Relaxed surfaces of TiPd5Au4 (Cmmm)

Miller indices refer to the conventional cell with roughly a = 4.0 Å, b = 19.9 Å, c = 4.0 Å. A slab's termination, or an adsorbate's site, needn't be the most stable one. Unless it was free, the lattice is the bulk crystal's, which may come from another functional.

A (010) slab (4 Au, 5 Pd and 1 Ti atoms), relaxed in r2SCAN:
10
Lattice="4.0341 0 0 0 3.9847 0 0 0 22.4724" pbc="T T F"
Au 0 0 7.345
Au 2.017 1.992 7.415
Pd 2.017 0 9.412
Pd 0 1.992 9.417
Ti 0 0 11.236
Pd 2.017 1.992 11.236
Pd 2.017 0 13.061
Pd 0 1.992 13.056
Au 0 0 15.127
Au 2.017 1.992 15.058

A (010) slab with O added as an adsorbate (16 Au, 1 O, 20 Pd and 4 Ti atoms), relaxed in r2SCAN with the first 24 atoms held:
41
Lattice="-8.0683 0 0 -4.0341 -7.9694 0 0 0 22.4724" pbc="T T F"
Au -8.068 -3.985 6.095
Au -4.034 -3.985 6.095
Au -4.034 0 6.095
Au 0 0 6.095
Au -10.085 -5.977 6.165
Au -6.051 -5.977 6.165
Au -6.051 -1.992 6.165
Au -2.017 -1.992 6.165
Pd -8.068 -5.977 8.167
Pd -4.034 -5.977 8.167
Pd -6.051 -3.985 8.162
Pd -2.017 -3.985 8.162
Pd -8.068 -1.992 8.167
Pd -4.034 -1.992 8.167
Pd -6.051 0 8.162
Pd -2.017 0 8.162
Pd -10.085 -5.977 9.986
Pd -6.051 -5.977 9.986
Ti -8.068 -3.985 9.986
Ti -4.034 -3.985 9.986
Pd -6.051 -1.992 9.986
Pd -2.017 -1.992 9.986
Ti -4.034 0 9.986
Ti 0 0 9.986
Pd -10.079 -7.95 11.823
Pd -6.024 -7.955 11.822
Pd -8.077 -5.976 11.811
Pd -4.016 -5.963 11.814
Pd -10.055 -4.002 11.818
Pd -6.053 -3.981 11.803
Pd -8.058 -1.959 11.81
Pd -4.034 -1.983 11.793
Au -6.077 -5.969 13.793
Au -6.037 -2.006 13.803
Au -2.077 -2.048 13.799
Au -10.027 -5.914 13.886
Au -8.057 -3.951 13.857
Au -4.066 -3.985 13.877
Au -4.013 -0.024 13.874
Au -0.169 -0.168 14.026
O -11.063 -7.07 15.188

A (010) slab with O added as an adsorbate (16 Au, 1 O, 20 Pd and 4 Ti atoms), relaxed in r2SCAN with the first 24 atoms held:
41
Lattice="-8.0683 0 0 -4.0341 -7.9694 0 0 0 22.4724" pbc="T T F"
Au -8.068 -3.985 6.095
Au -4.034 -3.985 6.095
Au -4.034 0 6.095
Au 0 0 6.095
Au -10.085 -5.977 6.165
Au -6.051 -5.977 6.165
Au -6.051 -1.992 6.165
Au -2.017 -1.992 6.165
Pd -8.068 -5.977 8.167
Pd -4.034 -5.977 8.167
Pd -6.051 -3.985 8.162
Pd -2.017 -3.985 8.162
Pd -8.068 -1.992 8.167
Pd -4.034 -1.992 8.167
Pd -6.051 0 8.162
Pd -2.017 0 8.162
Pd -10.085 -5.977 9.986
Pd -6.051 -5.977 9.986
Ti -8.068 -3.985 9.986
Ti -4.034 -3.985 9.986
Pd -6.051 -1.992 9.986
Pd -2.017 -1.992 9.986
Ti -4.034 0 9.986
Ti 0 0 9.986
Pd -8.067 -6.03 11.83
Pd -4.032 -5.916 11.833
Pd -10.058 -3.975 11.812
Pd -6.076 -3.977 11.81
Pd -4.034 -1.987 11.775
Pd -6.078 -0.005 11.806
Pd -1.986 -0.007 11.806
Pd -8.069 -1.993 11.867
Au -10.081 -5.979 13.823
Au -6.058 -5.996 13.822
Au -6.104 -1.987 13.821
Au -1.952 -1.983 13.824
Au -8.087 -7.922 13.931
Au -4.026 -7.923 13.886
Au -4.06 -4.065 13.94
Au -8.061 -4.033 13.883
O -3.953 -2.079 14.83

A (010) slab with O2H added as an adsorbate (16 Au, 1 H, 2 O, 20 Pd and 4 Ti atoms), relaxed in r2SCAN with the first 24 atoms held:
43
Lattice="-8.0683 0 0 -4.0341 -7.9694 0 0 0 22.4724" pbc="T T F"
Au -8.068 -3.985 6.095
Au -4.034 -3.985 6.095
Au -4.034 0 6.095
Au 0 0 6.095
Au -10.085 -5.977 6.165
Au -6.051 -5.977 6.165
Au -6.051 -1.992 6.165
Au -2.017 -1.992 6.165
Pd -8.068 -5.977 8.167
Pd -4.034 -5.977 8.167
Pd -6.051 -3.985 8.162
Pd -2.017 -3.985 8.162
Pd -8.068 -1.992 8.167
Pd -4.034 -1.992 8.167
Pd -6.051 0 8.162
Pd -2.017 0 8.162
Pd -10.085 -5.977 9.986
Pd -6.051 -5.977 9.986
Ti -8.068 -3.985 9.986
Ti -4.034 -3.985 9.986
Pd -6.051 -1.992 9.986
Pd -2.017 -1.992 9.986
Ti -4.034 0 9.986
Ti 0 0 9.986
Pd -10.085 -7.95 11.831
Pd -6.018 -7.958 11.823
Pd -8.071 -5.979 11.808
Pd -4.019 -5.971 11.821
Pd -10.064 -3.994 11.809
Pd -6.048 -3.98 11.802
Pd -8.056 -1.957 11.819
Pd -4.031 -1.976 11.794
Au -6.075 -5.954 13.801
Au -10.002 -5.902 13.83
Au -6.019 -1.995 13.801
Au -2.062 -2.05 13.804
Au -4.046 -3.99 13.876
Au -8.026 -3.926 13.889
Au -4.004 -0.01 13.871
Au -0.144 -0.12 13.978
O -11.185 -6.968 15.489
H -9.583 -7.89 15.927
O -10.465 -7.853 16.348

A (010) slab with O2H added as an adsorbate (16 Au, 1 H, 2 O, 20 Pd and 4 Ti atoms), relaxed in r2SCAN with the first 24 atoms held:
43
Lattice="-8.0683 0 0 -4.0341 -7.9694 0 0 0 22.4724" pbc="T T F"
Au -8.068 -3.985 6.095
Au -4.034 -3.985 6.095
Au -4.034 0 6.095
Au 0 0 6.095
Au -10.085 -5.977 6.165
Au -6.051 -5.977 6.165
Au -6.051 -1.992 6.165
Au -2.017 -1.992 6.165
Pd -8.068 -5.977 8.167
Pd -4.034 -5.977 8.167
Pd -6.051 -3.985 8.162
Pd -2.017 -3.985 8.162
Pd -8.068 -1.992 8.167
Pd -4.034 -1.992 8.167
Pd -6.051 0 8.162
Pd -2.017 0 8.162
Pd -10.085 -5.977 9.986
Pd -6.051 -5.977 9.986
Ti -8.068 -3.985 9.986
Ti -4.034 -3.985 9.986
Pd -6.051 -1.992 9.986
Pd -2.017 -1.992 9.986
Ti -4.034 0 9.986
Ti 0 0 9.986
Pd -6.047 -7.967 11.813
Pd -10.088 -7.944 11.824
Pd -8.091 -5.974 11.82
Pd -4.016 -5.983 11.817
Pd -10.081 -4.01 11.825
Pd -6.05 -3.989 11.808
Pd -8.069 -1.985 11.806
Pd -4.032 -1.995 11.801
Au -6.055 -5.974 13.804
Au -6.042 -1.983 13.808
Au -2.023 -2.008 13.814
Au -10.048 -5.954 13.9
Au -4.054 -3.969 13.88
Au -8.035 -3.949 13.89
Au -4.012 -0.023 13.879
Au -0.029 -0.032 13.896
O -10.313 -6.027 15.989
O -11.197 -7.091 16.324
H -10.58 -7.793 16.581
